Relaxed point defects in N3SO2F (Cc)

Each is one defect in a periodic cell, named by the atoms that it adds and removes. Nearby atoms may have rearranged, and its site needn't be the most stable one. Unless it was free, the lattice is the bulk crystal's, which may come from another functional.

Ge in place of one N atom (F10GeN29O20S10, charge +1), loosely relaxed in r2SCAN+rVV10:
70
Lattice="9.4225 0 -4.1787 1.6757 -6.6103 -8.3847 1.6757 6.6103 -8.3847" pbc="T T T"
N 11.444 -1.161 -18.86
N 10.008 1.046 -16.705
N 10.948 1.643 -16.517
O 5.276 -0.527 -15.585
F 7.434 1.099 -14.978
Ge 5.772 1.714 -14.992
O 9.296 3.299 -14.936
S 5.464 -1.705 -14.787
N 8.876 -1.226 -14.684
N 3.024 -1.651 -14.504
N 9.846 -1.753 -14.449
N 4.046 -2.334 -14.264
N 10.819 -2.478 -14.131
O 10.862 1.039 -13.725
F 6.053 -1.181 -13.443
O 4.003 0.801 -13.289
N 10.385 -5.705 -12.771
S 7.439 -4.588 -12.754
O 8.272 -3.452 -12.799
S 11.013 2.034 -12.733
O 4.788 3.015 -12.566
N 5.937 -4.009 -12.393
S 3.957 1.889 -12.37
N 7.618 1.169 -12.296
N 8.616 1.693 -12.186
N 2.456 2.451 -12.099
N 9.606 2.41 -11.951
O 9.883 -0.91 -11.618
O 2.756 -1.011 -11.544
F 7.782 -5.317 -11.409
F 4.334 1.301 -10.982
O 3.646 -3.139 -10.653
O 7.048 3.48 -10.654
S 6.302 4.676 -10.656
S 10.004 -1.897 -10.614
N 6.592 -1.164 -10.558
S 2.845 -1.977 -10.522
N 7.574 -1.68 -10.336
N 3.866 4.958 -10.341
O 5.01 -5.704 -10.024
N 8.553 -2.385 -10.01
N 4.859 4.326 -9.927
O 8.418 0.953 -9.468
F 6.925 5.554 -9.518
S 5.109 -4.57 -9.167
O 6.239 -3.71 -9.241
F 3.407 -1.246 -9.245
O 2.248 3.26 -8.782
N 1.968 -5.235 -8.618
O 9.355 3.094 -8.626
S 8.571 1.935 -8.464
N 5.169 1.206 -8.345
N 6.145 1.736 -8.127
N 7.134 2.431 -7.814
O 7.048 -1.042 -7.382
F 2.347 1.362 -7.362
F 9.159 1.191 -7.219
O 4.605 3.85 -6.821
O 1.377 -3.055 -6.594
S 6.907 -2.104 -6.47
N 5.301 -2.579 -6.301
N 4.498 -1.61 -6.303
N 3.688 -0.823 -6.304
O 5.741 1.034 -5.377
F 1.138 -1.182 -5.158
F 7.155 -1.535 -5.041
N 2.356 1.258 -4.465
N 3.315 1.826 -4.275
O 4.501 -1.111 -3.413
N 1.194 -1.19 -2.236

Ge in place of one N atom (F10GeN29O20S10, atomic moments summing to 0.7 μB), loosely relaxed in r2SCAN+rVV10:
70
Lattice="9.4225 0 -4.1787 1.6757 -6.6103 -8.3847 1.6757 6.6103 -8.3847" pbc="T T T"
N 11.463 -1.201 -18.908
F 8.603 -1.058 -17.803
N 10.136 1.089 -16.832
N 11.031 1.692 -16.503
F 7.615 1.082 -15.871
O 5.276 -0.797 -15.714
S 5.451 -1.837 -14.769
O 9.403 3.304 -14.743
N 8.857 -1.18 -14.608
N 3.017 -1.723 -14.5
N 9.862 -1.664 -14.419
N 4.011 -2.416 -14.192
N 10.88 -2.328 -14.124
O 10.858 0.935 -13.701
F 5.992 -1.159 -13.461
O 3.972 0.943 -13.426
F 8.856 5.081 -13.263
N 10.637 -5.738 -12.762
O 8.29 -3.436 -12.674
S 11.065 1.866 -12.658
S 7.496 -4.603 -12.637
N 7.622 1.319 -12.629
O 4.814 3.097 -12.567
S 4.012 1.935 -12.415
N 8.632 1.729 -12.317
N 5.998 -4.11 -12.165
N 9.657 2.289 -11.89
N 2.534 2.446 -11.934
O 2.636 -1.001 -11.786
O 9.733 -1.028 -11.591
F 7.954 -5.383 -11.354
F 4.526 1.242 -11.113
O 3.675 -2.999 -10.715
S 2.854 -1.854 -10.68
O 7.064 3.553 -10.681
O 10.466 -3.197 -10.608
S 6.29 4.731 -10.589
S 9.825 -1.939 -10.515
N 6.437 -1.097 -10.505
N 7.416 -1.579 -10.201
N 3.86 4.937 -10.21
N 4.872 4.298 -9.854
N 8.393 -2.216 -9.769
O 4.743 -5.637 -9.626
F 3.478 -0.943 -9.566
O 8.368 0.949 -9.475
O 6.272 -3.75 -9.133
S 5.233 -4.645 -8.717
O 2.398 3.045 -8.632
O 9.316 3.09 -8.644
S 8.54 1.926 -8.467
N 2.007 -4.979 -8.419
N 5.15 1.181 -8.29
N 6.127 1.714 -8.083
N 7.116 2.419 -7.791
F 2.312 1.089 -7.298
O 7.291 -0.996 -7.199
F 9.163 1.19 -7.236
N 3.454 -1.87 -7.053
Ge 3.918 -3.921 -6.76
N 4.558 -1.508 -6.734
O 4.601 3.652 -6.602
N 5.434 -2.483 -6.347
S 7.016 -2.084 -6.34
O 5.787 1.059 -5.3
F 1.141 -1.195 -5.174
N 2.423 1.169 -4.284
N 3.377 1.738 -4.069
O 4.433 -0.993 -3.289
N 1.18 -1.212 -2.072

Ge in place of one N atom (F10GeN29O20S10, charge +2, atomic moments summing to 0.8 μB), loosely relaxed in r2SCAN+rVV10:
70
Lattice="9.4225 0 -4.1787 1.6757 -6.6103 -8.3847 1.6757 6.6103 -8.3847" pbc="T T T"
N 10.402 0.51 -16.932
N 11.259 1.214 -16.722
O 5.328 -1.12 -16.011
F 7.722 0.648 -15.857
S 5.548 -2.093 -15.007
N 9.077 -1.533 -14.99
N 10.033 -1.91 -14.524
O 7.9 3.262 -14.537
O 10.255 1.257 -14.172
N 10.966 -2.479 -13.897
F 6.202 -1.35 -13.791
O 10.691 3.652 -13.659
O 4.229 0.553 -13.636
S 10.463 2.317 -13.256
O 4.942 2.818 -12.994
N 10.589 -6.06 -12.751
S 4.204 1.612 -12.701
O 8.483 -3.316 -12.572
S 7.641 -4.45 -12.538
N 7.483 0.869 -12.289
N 2.701 2.093 -12.28
N 5.181 -4.61 -12.223
N 8.396 1.536 -12.223
N 6.178 -3.875 -12.049
N 9.336 2.331 -12.046
O 10.013 -0.69 -11.533
F 8.072 -5.268 -11.265
F 4.755 1.123 -11.349
O 3.514 -1.675 -11.187
O 6.861 3.465 -10.848
S 6.069 4.624 -10.702
S 10.236 -1.67 -10.553
N 3.668 4.94 -10.47
N 9.88 5.188 -10.544
N 6.8 -1.379 -10.216
N 4.574 4.107 -10.222
N 7.854 -1.754 -10.078
S 3.035 -1.871 -9.881
N 8.952 -2.324 -9.83
O 4.831 -5.674 -9.573
O 8.685 0.922 -9.379
F 6.575 5.316 -9.392
F 2.901 -0.462 -9.223
O 6.749 -4.153 -8.938
O 3.801 -2.63 -8.923
S 5.605 -4.954 -8.606
N 5.341 1.004 -8.634
O 9.419 3.142 -8.51
S 8.664 1.957 -8.411
N 6.239 1.633 -8.349
N 1.896 -5.294 -8.237
F 2.283 1.939 -8.208
N 7.133 2.427 -8.007
O 6.937 -1.135 -7.09
F 9.077 1.293 -7.057
Ge 3.606 -3.561 -6.851
O 4.657 3.36 -6.815
O 1.695 -2.789 -6.685
N 3.565 0.482 -6.423
N 4.095 -0.511 -6.342
S 6.24 -1.93 -6.163
N 4.56 -1.678 -6.244
N 1.454 4.681 -6.182
N 2.465 3.998 -5.918
F 1.537 -1.01 -5.166
O 5.901 1.221 -5.207
F 6.565 -1.448 -4.748
N 2.508 1.473 -3.94
O 4.309 -0.968 -3.302
N 1.089 -1.02 -2.283

Ge in place of one N atom (F10GeN29O20S10, charge +3), loosely relaxed in r2SCAN+rVV10:
70
Lattice="9.4225 0 -4.1787 1.6757 -6.6103 -8.3847 1.6757 6.6103 -8.3847" pbc="T T T"
N 11.547 -1.229 -18.34
F 8.495 -0.409 -17.933
N 10.627 1.202 -16.92
N 11.617 1.72 -16.766
O 5.03 -1.133 -15.896
F 7.147 0.687 -15.792
N 8.852 -1.472 -15.323
S 5.349 -2.122 -14.933
N 9.765 -1.745 -14.724
O 7.923 2.838 -14.392
N 3.04 -1.897 -14.2
O 4.77 1.731 -14.209
O 10.321 1.139 -14.057
N 10.641 -2.191 -13.93
F 6 -1.339 -13.731
O 10.671 3.56 -13.652
S 10.517 2.236 -13.179
O 8.333 -3.275 -12.677
S 4.654 1.954 -12.742
N 10.626 -5.973 -12.642
S 7.565 -4.463 -12.617
N 3.19 2.45 -12.295
F 4.73 0.516 -12.227
O 5.597 2.8 -12.157
N 6.066 -4.001 -12.116
N 7.625 0.738 -12.072
N 8.515 1.44 -12.046
N 9.438 2.262 -11.921
O 10.204 -0.657 -11.432
F 8.068 -5.201 -11.314
O 3.259 -1.664 -11.272
S 10.35 -1.74 -10.558
S 6.389 5.061 -10.549
O 7.373 4.061 -10.425
N 6.88 -1.565 -10.298
N 3.971 4.97 -10.284
N 7.948 -1.894 -10.161
S 2.751 -1.808 -9.978
N 9.067 -2.424 -9.897
N 5.027 4.511 -9.787
O 4.321 -5.615 -9.511
O 8.667 0.757 -9.287
F 2.932 -0.461 -9.238
N 5.25 1.326 -9.164
O 3.435 -2.734 -9.062
O 6.145 -4.065 -8.802
N 6.162 1.728 -8.621
S 5.057 -4.925 -8.517
N 1.902 -5.142 -8.231
S 8.585 1.668 -8.205
F 2.38 1.939 -8.166
N 7.072 2.293 -7.989
O 9.476 2.746 -8.018
Ge 3.421 -3.656 -7.327
O 6.903 -1.66 -7.22
F 8.678 0.796 -6.911
O 1.738 -2.894 -6.844
O 4.507 3.379 -6.795
N 4.148 -0.93 -6.558
N 3.855 0.158 -6.627
N 4.496 -2.149 -6.426
S 6.243 -2.382 -6.214
N 2.308 3.895 -5.816
O 5.887 1.173 -5.256
F 1.727 -1.306 -5.134
F 6.419 -1.66 -4.885
N 2.502 1.233 -4.173
N 3.451 1.822 -3.989
O 4.397 -0.882 -3.376
N 1.286 -1.307 -2.286

Co in place of one N atom (CoF10N29O20S10, charge -2, atomic moments summing to 1.8 μB), loosely relaxed in r2SCAN+rVV10:
70
Lattice="9.4225 0 -4.1787 1.6757 -6.6103 -8.3847 1.6757 6.6103 -8.3847" pbc="T T T"
N 11.375 -1.153 -18.852
F 8.426 -1.098 -17.627
N 10.177 1.328 -16.82
N 11.167 1.813 -16.574
O 5.14 -1.023 -15.841
F 7.032 1.028 -15.594
S 5.322 -1.958 -14.804
O 9.82 3.549 -14.75
N 2.907 -1.723 -14.468
N 8.849 -1.139 -14.499
N 9.872 -1.607 -14.369
N 10.917 -2.255 -14.151
O 4.049 1.063 -13.774
O 10.881 1.003 -13.745
F 5.882 -1.181 -13.563
F 9.076 5.117 -13.15
N 10.567 -5.801 -12.91
O 8.372 -3.545 -12.866
S 7.533 -4.66 -12.677
S 11.071 1.914 -12.683
S 4.19 1.953 -12.676
O 5.046 3.07 -12.708
N 7.678 1.144 -12.494
N 8.66 1.659 -12.274
N 6.128 -4.091 -12.022
N 2.758 2.462 -12.047
N 9.658 2.337 -11.946
O 2.554 -0.852 -11.824
O 9.966 -0.984 -11.583
F 4.704 1.075 -11.477
F 8.109 -5.414 -11.426
O 3.694 -2.836 -10.859
S 2.853 -1.716 -10.743
O 7.061 3.617 -10.626
S 6.244 4.765 -10.532
S 10.175 -1.748 -10.368
N 6.322 -1.034 -10.356
N 3.8 4.909 -10.368
N 7.134 -1.846 -10.112
N 4.783 4.237 -9.977
N 7.933 -2.693 -9.863
F 3.47 -0.814 -9.642
O 4.351 -5.767 -9.399
O 8.452 0.993 -9.437
O 5.735 -3.84 -8.863
O 2.423 3.086 -8.622
O 9.169 3.214 -8.597
S 4.672 -4.716 -8.452
S 8.509 1.977 -8.428
N 1.8 -5.013 -8.278
N 5.147 1.017 -8.324
N 6.097 1.585 -8.096
N 7.041 2.342 -7.775
Co 2.903 -3.748 -7.544
N 3.78 -2.224 -7.3
F 2.32 1.127 -7.33
F 9.194 1.326 -7.188
O 7.406 -0.824 -7.081
N 4.847 -1.812 -6.92
O 4.452 3.5 -6.529
O 1.338 -3.099 -6.446
N 5.747 -2.622 -6.281
S 7.197 -1.994 -6.292
N 2.198 4.153 -5.783
F 2.078 -0.982 -5.489
O 5.633 0.97 -5.285
N 2.434 1.344 -4.057
N 3.439 1.835 -3.887
O 4.466 -0.877 -3.166
N 1.153 -1.213 -2.293

Co in place of one N atom (CoF10N29O20S10, atomic moments summing to 1.9 μB), loosely relaxed in r2SCAN+rVV10:
70
Lattice="9.4225 0 -4.1787 1.6757 -6.6103 -8.3847 1.6757 6.6103 -8.3847" pbc="T T T"
N 11.422 -1.15 -18.89
F 8.684 -1.07 -17.661
N 10.199 1.138 -16.927
N 11.173 1.655 -16.682
O 5.163 -0.923 -15.831
F 7.235 1.222 -15.475
O 9.625 3.294 -15.009
S 5.365 -1.876 -14.811
N 8.792 -1.175 -14.706
N 2.954 -1.717 -14.487
N 9.786 -1.665 -14.482
N 3.928 -2.441 -14.191
N 10.788 -2.341 -14.15
O 4.197 1.441 -14.012
O 10.847 0.891 -13.741
F 5.883 -1.092 -13.551
F 9.793 5.099 -13.482
N 10.483 -5.634 -13.14
O 8.266 -3.457 -12.794
S 7.489 -4.63 -12.661
S 11.055 1.841 -12.715
S 4.188 2.068 -12.726
N 7.602 1.317 -12.588
O 4.933 3.237 -12.491
N 8.617 1.766 -12.367
N 2.706 2.375 -12.12
N 6.052 -4.142 -12.023
N 9.651 2.389 -12.042
O 2.666 -0.953 -11.692
F 4.708 0.982 -11.735
O 9.474 -0.899 -11.644
F 8.098 -5.376 -11.419
O 10.467 -2.987 -10.753
O 3.573 -3.063 -10.732
O 7.134 3.624 -10.651
S 2.803 -1.888 -10.64
S 9.654 -1.832 -10.601
S 6.369 4.801 -10.494
N 6.248 -1.234 -10.431
N 7.246 -1.72 -10.221
N 3.949 4.962 -10.203
N 8.268 -2.381 -9.925
N 4.946 4.347 -9.779
O 8.273 1.021 -9.612
O 4.865 -5.611 -9.428
F 3.401 -1.094 -9.42
F 10.28 -1.065 -9.391
O 2.469 2.964 -8.689
O 9.23 3.124 -8.682
O 5.822 -3.511 -8.596
S 8.473 1.944 -8.558
N 1.785 -4.981 -8.415
S 4.88 -4.6 -8.4
N 5.107 1.122 -8.329
N 6.076 1.667 -8.115
N 7.06 2.373 -7.811
Co 2.924 -3.85 -7.512
F 9.145 1.135 -7.403
O 7.347 -1.015 -7.316
F 2.202 1.039 -7.308
N 3.889 -2.443 -6.636
O 4.528 3.609 -6.549
S 7.387 -2.051 -6.358
N 4.933 -2.283 -6.184
N 5.948 -2.169 -5.494
O 5.683 1.02 -5.305
N 2.45 1.171 -4.134
N 3.409 1.73 -3.919
O 4.521 -0.86 -3.138
N 1.292 -1.189 -2.147

Co in place of one N atom (CoF10N29O20S10, charge +2), loosely relaxed in r2SCAN+rVV10:
70
Lattice="9.4225 0 -4.1787 1.6757 -6.6103 -8.3847 1.6757 6.6103 -8.3847" pbc="T T T"
N 11.454 -1.183 -18.664
F 8.593 -0.895 -17.718
N 10.391 1.058 -16.877
N 11.333 1.678 -16.84
O 5.092 -0.971 -15.773
F 6.976 1.089 -15.331
O 9.781 3.428 -15.199
N 8.674 -1.039 -14.922
S 5.347 -1.981 -14.815
N 9.605 -1.545 -14.542
O 4.436 1.724 -14.383
N 2.973 -1.797 -14.334
N 10.487 -2.281 -14.032
O 10.728 1.088 -13.808
F 5.949 -1.238 -13.563
S 4.327 2.138 -12.982
N 10.456 -5.687 -12.943
O 8.181 -3.482 -12.843
S 10.956 2.021 -12.766
S 7.424 -4.667 -12.703
N 2.834 2.523 -12.506
O 5.164 3.169 -12.54
N 7.559 1.323 -12.429
N 8.55 1.851 -12.289
F 4.599 0.815 -12.246
N 5.962 -4.197 -12.102
N 9.554 2.563 -12.079
O 9.524 -0.789 -11.748
F 8.023 -5.369 -11.42
O 10.63 -2.919 -11.143
O 3.103 -1.34 -11.128
S 9.819 -1.785 -10.8
O 7.236 3.714 -10.574
N 6.412 -1.367 -10.454
S 6.388 4.84 -10.52
N 7.443 -1.797 -10.295
N 3.953 4.902 -10.293
N 8.517 -2.398 -10.026
S 2.607 -1.866 -9.929
N 4.964 4.331 -9.838
O 8.45 1.054 -9.507
O 3.253 -3.049 -9.364
O 4.61 -5.744 -9.275
F 2.81 -0.829 -8.797
O 2.355 3.152 -8.754
N 5.127 1.205 -8.582
O 5.869 -3.761 -8.464
N 1.871 -5.064 -8.391
S 8.522 1.95 -8.415
O 9.323 3.11 -8.392
S 4.884 -4.777 -8.274
N 6.081 1.72 -8.254
N 7.042 2.398 -7.832
Co 3.003 -3.818 -7.612
O 7.165 -0.963 -7.449
F 2.134 1.228 -7.376
F 9.026 1.09 -7.194
N 3.937 -2.401 -6.747
O 4.502 3.518 -6.66
S 7.454 -1.975 -6.52
N 4.988 -2.393 -6.266
N 2.266 4.051 -5.755
N 6.004 -2.375 -5.628
F 1.153 -1.138 -5.432
F 8.104 -1.38 -5.27
O 5.669 0.95 -5.32
N 2.356 1.101 -4.168
N 3.322 1.661 -3.984
O 4.507 -0.897 -3.229
N 1.29 -1.282 -2.264

Co in place of one N atom (CoF10N29O20S10, charge -1, atomic moments summing to 2.9 μB), loosely relaxed in r2SCAN+rVV10:
70
Lattice="9.4225 0 -4.1787 1.6757 -6.6103 -8.3847 1.6757 6.6103 -8.3847" pbc="T T T"
N 11.555 -1.088 -19.03
N 10.219 1.07 -16.896
N 11.118 1.652 -16.53
O 5.357 -0.803 -15.868
F 7.764 1.082 -15.832
O 9.533 3.377 -14.893
S 5.524 -1.756 -14.844
N 8.772 -1.027 -14.71
N 3.096 -1.619 -14.592
N 9.741 -1.605 -14.643
N 10.676 -2.439 -14.504
N 4.08 -2.311 -14.25
Co 10.011 -4.469 -14.136
O 10.933 0.892 -13.705
F 6.031 -0.986 -13.57
O 3.996 1.018 -13.592
F 8.947 5.018 -13.293
O 8.459 -3.765 -12.821
N 7.641 1.227 -12.685
S 11.073 1.885 -12.707
O 4.79 3.198 -12.719
S 7.512 -4.822 -12.596
S 4.084 1.986 -12.566
N 8.635 1.703 -12.43
N 6.128 -4.09 -12.149
N 9.634 2.359 -12.066
N 2.621 2.364 -11.903
O 9.503 -1.105 -11.679
O 2.792 -0.932 -11.685
O 6.346 5.465 -11.703
F 7.998 -5.485 -11.285
F 4.735 1.27 -11.338
O 3.515 -3.173 -10.839
S 2.807 -1.964 -10.726
O 7.015 3.305 -10.713
S 6.402 4.57 -10.609
S 9.547 -1.821 -10.456
N 6.107 -1.023 -10.479
N 3.999 4.981 -10.371
O 10.18 -3.073 -10.34
N 7.117 -1.428 -10.173
N 4.947 4.346 -9.866
O 5.425 -5.791 -9.818
N 8.116 -2.012 -9.716
O 8.306 1 -9.71
F 3.229 -1.335 -9.358
F 10.291 -0.898 -9.436
F 7.154 5.292 -9.442
O 6.03 -3.599 -8.962
O 9.434 3.079 -9.02
S 5.222 -4.803 -8.756
S 9.01 1.736 -8.677
O 2.432 3.046 -8.685
N 5.36 1.298 -8.354
N 1.94 -4.167 -8.328
N 6.275 1.761 -7.838
N 2.768 -4.085 -7.588
N 7.279 2.281 -7.382
F 2.234 1.146 -7.265
O 6.981 -1.013 -7.217
O 4.692 3.728 -6.562
S 6.998 -2.13 -6.356
N 3.625 -1.307 -6.426
N 4.559 -1.932 -6.265
N 5.481 -2.741 -6.067
F 8.825 0.437 -5.399
O 5.664 0.782 -5.183
N 2.52 1.188 -4.165
N 3.465 1.775 -3.974
N 1.375 -1.154 -2.383

Co in place of one N atom (CoF10N29O20S10, charge +1, atomic moments summing to 1 μB), loosely relaxed in r2SCAN+rVV10:
70
Lattice="9.4225 0 -4.1787 1.6757 -6.6103 -8.3847 1.6757 6.6103 -8.3847" pbc="T T T"
N 11.452 -1.155 -18.869
F 8.603 -0.998 -17.637
N 10.218 1.148 -16.881
N 11.203 1.66 -16.67
O 5.212 -0.951 -15.795
F 6.94 1.396 -15.352
O 9.523 3.326 -14.985
S 5.4 -1.917 -14.78
N 8.826 -1.16 -14.715
N 2.982 -1.726 -14.466
N 9.814 -1.651 -14.469
N 3.952 -2.454 -14.169
N 10.82 -2.315 -14.122
O 4.214 1.509 -14.076
O 10.848 0.933 -13.747
F 5.92 -1.127 -13.522
F 9.709 5.143 -13.467
N 10.629 -5.668 -13.115
O 8.32 -3.493 -12.786
S 4.223 2.071 -12.753
S 7.539 -4.664 -12.658
S 11.064 1.872 -12.712
N 7.624 1.305 -12.536
O 4.982 3.223 -12.488
N 8.634 1.77 -12.324
N 2.747 2.381 -12.14
N 6.106 -4.191 -11.998
N 9.662 2.407 -12.013
F 4.723 0.939 -11.821
O 2.683 -0.957 -11.697
O 9.549 -0.889 -11.685
F 8.158 -5.419 -11.421
O 10.511 -3.01 -10.838
O 3.611 -3.046 -10.702
S 2.833 -1.872 -10.632
S 9.729 -1.822 -10.648
O 7.165 3.707 -10.639
N 6.325 -1.252 -10.47
S 6.343 4.842 -10.481
N 7.331 -1.714 -10.251
N 3.918 4.912 -10.203
N 8.365 -2.35 -9.924
N 4.932 4.321 -9.786
O 8.312 1.007 -9.585
F 10.432 -1.103 -9.462
F 3.439 -1.056 -9.428
O 4.564 -5.523 -9.273
O 2.458 3.01 -8.684
O 9.271 3.114 -8.661
O 5.632 -3.417 -8.523
S 8.494 1.947 -8.541
N 1.857 -4.945 -8.398
N 5.106 1.175 -8.382
S 4.71 -4.494 -8.3
N 6.079 1.706 -8.154
N 7.068 2.401 -7.837
Co 2.825 -3.728 -7.466
F 9.124 1.139 -7.355
O 7.241 -0.973 -7.298
F 2.237 1.073 -7.32
N 3.803 -2.329 -6.637
O 4.555 3.563 -6.52
S 7.327 -2.002 -6.342
N 4.842 -2.248 -6.152
N 5.847 -2.175 -5.483
O 5.733 0.984 -5.302
N 2.462 1.215 -4.183
N 3.44 1.728 -3.941
O 4.457 -0.819 -3.123
N 1.248 -1.261 -2.141

Co in place of one N atom (CoF10N29O20S10, charge -4), loosely relaxed in r2SCAN+rVV10:
70
Lattice="9.4225 0 -4.1787 1.6757 -6.6103 -8.3847 1.6757 6.6103 -8.3847" pbc="T T T"
N 11.33 -0.99 -18.894
N 12.256 -1.595 -18.658
N 10.188 1.019 -16.892
N 11.048 1.662 -16.541
O 5.259 -0.98 -15.693
F 7.851 0.899 -15.686
S 5.264 -1.929 -14.651
N 8.81 -1.597 -14.657
O 8.831 3.46 -14.736
N 9.87 -1.97 -14.506
N 10.952 -2.542 -14.248
N 3.755 -2.371 -14.164
O 10.671 1.032 -13.771
O 3.951 1.057 -13.559
F 5.739 -1.157 -13.357
F 8.813 5.212 -13.104
S 10.801 2.004 -12.753
O 4.755 3.214 -12.63
S 7.571 -4.432 -12.462
N 7.449 1.102 -12.498
S 4.015 2.021 -12.528
N 8.408 1.679 -12.332
N 5.965 -4.665 -12.247
O 7.808 -3.061 -12.203
N 9.361 2.435 -12.092
N 2.523 2.44 -11.952
O 2.562 -0.891 -11.726
O 9.664 -1.021 -11.493
O 6.272 5.664 -11.489
F 4.586 1.273 -11.274
F 8.124 -5.194 -11.204
O 3.855 -2.827 -10.874
O 7.009 3.428 -10.798
S 2.872 -1.839 -10.719
O 10.135 -3.233 -10.491
S 6.348 4.637 -10.523
S 9.684 -1.9 -10.387
N 6.329 -0.839 -10.25
N 3.924 4.985 -10.239
N 7.31 -1.33 -9.964
N 4.878 4.268 -9.869
N 8.285 -1.963 -9.538
F 3.319 -0.975 -9.493
O 8.686 1.023 -9.55
O 5.008 -5.974 -9.426
F 7.045 5.25 -9.274
O 6.419 -4.032 -9.083
O 2.097 3.206 -8.737
O 9.28 3.224 -8.705
S 5.336 -4.857 -8.564
N 1.677 -5.437 -8.362
N 4.685 1.149 -8.371
S 8.992 1.827 -8.359
N 5.575 1.908 -8.186
N 2.539 -4.743 -8.107
N 6.444 2.69 -7.999
Co 3.867 -3.731 -7.668
F 1.987 1.286 -7.343
N 3.262 -2.146 -6.895
O 7.688 -0.823 -6.944
N 4.491 -2.258 -6.808
S 6.858 -1.753 -6.269
N 5.337 -1.323 -6.344
O 4.33 3.492 -6.287
N 3.299 0.342 -5.31
O 6.428 1.516 -5.199
F 1.121 -1.249 -5.092
N 3.825 1.083 -4.642
F 1.267 1.28 -3.921
N 1.27 -1.107 -2.093

Co in place of one N atom (CoF10N29O20S10, charge -3, atomic moments summing to 1 μB), loosely relaxed in r2SCAN+rVV10:
70
Lattice="9.4225 0 -4.1787 1.6757 -6.6103 -8.3847 1.6757 6.6103 -8.3847" pbc="T T T"
N 11.351 -1.147 -18.817
N 12.302 -1.725 -18.618
F 8.397 -1.121 -17.552
N 10.137 1.444 -16.929
N 11.122 1.913 -16.634
O 5.086 -1.035 -15.847
F 6.936 0.991 -15.544
S 5.287 -1.966 -14.811
O 9.739 3.508 -14.678
N 8.855 -1.127 -14.405
N 9.885 -1.586 -14.291
N 10.936 -2.223 -14.091
O 10.896 1.023 -13.761
O 4.017 1.06 -13.709
F 5.868 -1.19 -13.586
F 8.966 5.043 -13.063
O 8.367 -3.631 -13.026
N 10.577 -5.857 -12.822
S 7.507 -4.71 -12.749
S 11.106 1.911 -12.683
O 5.039 3.067 -12.67
S 4.147 1.98 -12.637
N 7.736 1.098 -12.437
N 8.724 1.597 -12.204
N 6.129 -4.095 -12.074
N 2.709 2.543 -12.066
N 9.732 2.252 -11.851
O 2.507 -0.835 -11.813
F 8.107 -5.429 -11.492
O 10.078 -0.921 -11.479
F 4.586 1.126 -11.395
O 3.679 -2.808 -10.868
S 2.849 -1.684 -10.731
O 7.053 3.629 -10.595
N 6.309 -0.922 -10.523
S 6.235 4.773 -10.485
N 7.107 -1.783 -10.369
N 3.786 4.915 -10.379
N 7.898 -2.655 -10.233
S 10.279 -1.673 -10.247
N 4.763 4.248 -9.964
F 3.483 -0.766 -9.666
O 4.305 -5.782 -9.385
O 8.58 1.01 -9.359
O 5.746 -3.915 -8.832
O 2.407 3.114 -8.637
N 5.28 0.824 -8.474
O 9.133 3.277 -8.517
S 4.635 -4.73 -8.438
S 8.53 2.007 -8.364
N 1.768 -5.017 -8.218
N 6.146 1.482 -8.163
N 7.019 2.304 -7.785
Co 2.877 -3.743 -7.557
N 3.791 -2.234 -7.432
F 2.464 1.12 -7.404
N 4.85 -1.803 -7.051
F 9.194 1.412 -7.077
O 7.429 -0.826 -6.97
O 4.41 3.489 -6.556
O 1.422 -3.038 -6.394
N 5.67 -2.588 -6.265
S 7.134 -2.015 -6.24
N 2.17 4.148 -5.763
F 2.336 -0.945 -5.487
O 5.547 0.891 -5.313
N 2.401 1.383 -4.067
N 3.424 1.848 -3.926
O 4.477 -0.84 -3.092
N 1.142 -1.217 -2.327
